Relaxed structures from a DFT study of gaseous SnCl3(acac); name: (acetylacetonato)trichlorotin

They can include metastable forms and fragments. An ion may have rearranged or come apart. Learned potentials proposed many of the starting structures.

The neutral form of SnCl3(acac) (5 C, 3 Cl, 7 H, 2 O and 1 Sn atoms, singlet), relaxed in ωB97X-D3(BJ):
18
pbc="F F F"
Sn 0.133 -0.658 2.306
Cl -1.364 -2.182 3.143
Cl 0.293 0.68 4.194
Cl 2.357 -1.197 2.04
C 0.102 -2.079 -1.841
C -0.036 -1.092 -0.717
O -0.21 -1.598 0.437
C 0.012 0.295 -0.971
C -0.216 1.259 0.005
C -0.296 2.716 -0.344
O -0.401 1.012 1.264
H 1.019 -2.665 -1.674
H 0.149 -1.594 -2.824
H -0.744 -2.782 -1.806
H 0.163 0.628 -1.997
H -0.152 2.895 -1.417
H 0.468 3.261 0.232
H -1.277 3.103 -0.03

The cation of SnCl3(acac) (5 C, 3 Cl, 7 H, 2 O and 1 Sn atoms, charge +1, doublet), relaxed in ωB97X-D3(BJ):
18
pbc="F F F"
Sn -0.74 -1.066 2.336
Cl -1.671 -3.116 2.62
Cl -2.339 0.416 2.925
Cl 1.351 -1.237 3.179
C -0.572 -1.652 -2.125
C -0.356 -0.924 -0.844
O -0.745 -1.44 0.223
C 0.309 0.38 -0.888
C 0.534 1.241 0.285
C 1.181 2.57 0.079
O 0.192 0.859 1.407
H -1.111 -2.59 -1.95
H 0.407 -1.859 -2.59
H -1.131 -1.011 -2.827
H 0.646 0.736 -1.866
H 2.191 2.423 -0.341
H 1.248 3.11 1.031
H 0.606 3.16 -0.654

The anion of SnCl3(acac) (5 C, 3 Cl, 7 H, 2 O and 1 Sn atoms, charge -1, doublet), relaxed in ωB97X-D3(BJ):
18
pbc="F F F"
Sn 0.213 -0.799 2.45
Cl -2.165 -1.351 2.864
Cl 0.504 0.663 4.389
Cl 2.554 -0.567 1.593
C 0.182 -2.128 -1.89
C -0.02 -1.215 -0.697
O -0.136 -1.784 0.416
C -0.056 0.187 -0.91
C -0.225 1.136 0.1
C -0.312 2.601 -0.26
O -0.327 0.907 1.352
H 1.202 -2.542 -1.829
H 0.064 -1.605 -2.85
H -0.525 -2.968 -1.828
H 0.041 0.55 -1.933
H -0.291 2.771 -1.345
H 0.534 3.125 0.213
H -1.237 3.019 0.166

The neutral form of SnCl2(acac) (5 C, 2 Cl, 7 H, 2 O and 1 Sn atoms, doublet), relaxed in ωB97X-D3(BJ):
17
pbc="F F F"
Sn 1.477 2.161 0.367
Cl 0.48 2.13 2.484
Cl 3.827 2.449 0.683
C -2.472 0.755 -1.049
C -1.033 0.664 -0.618
O -0.373 1.755 -0.705
C -0.508 -0.565 -0.175
C 0.829 -0.785 0.165
C 1.314 -2.168 0.497
O 1.745 0.119 0.214
H -2.518 1.188 -2.059
H -2.993 1.448 -0.371
H -2.977 -0.22 -1.036
H -1.179 -1.423 -0.157
H 2.155 -2.42 -0.166
H 0.524 -2.923 0.4
H 1.701 -2.166 1.528

The cation of SnCl2(acac) (5 C, 2 Cl, 7 H, 2 O and 1 Sn atoms, charge +1, singlet), relaxed in ωB97X-D3(BJ):
17
pbc="F F F"
Sn -1.948 0.82 -1.273
Cl -3.487 -0.607 -2.043
Cl -2.208 3.001 -1.681
C -0.523 -0.064 2.647
C -0.5 0.068 1.163
O -1.622 0.516 0.659
C 0.636 -0.265 0.415
C 0.789 -0.187 -0.974
C 2.061 -0.584 -1.642
O -0.133 0.227 -1.806
H -0.753 0.919 3.088
H 0.427 -0.439 3.045
H -1.343 -0.743 2.931
H 1.496 -0.627 0.977
H 2.439 0.27 -2.227
H 1.847 -1.395 -2.357
H 2.821 -0.912 -0.924

The anion of SnCl2(acac) (5 C, 2 Cl, 7 H, 2 O and 1 Sn atoms, charge -1, singlet), relaxed in ωB97X-D3(BJ):
17
pbc="F F F"
Sn 1.802 2.305 0.214
Cl 0.302 2.092 2.148
Cl 3.883 1.919 1.575
C -2.588 0.694 -0.94
C -1.071 0.67 -0.795
O -0.449 1.697 -1.112
C -0.479 -0.532 -0.282
C 0.874 -0.698 -0.011
C 1.377 -2.041 0.478
O 1.797 0.187 -0.13
H -2.864 1.285 -1.826
H -2.998 1.201 -0.052
H -3.028 -0.313 -1.002
H -1.14 -1.378 -0.082
H 2.19 -2.381 -0.181
H 0.586 -2.803 0.515
H 1.806 -1.903 1.483
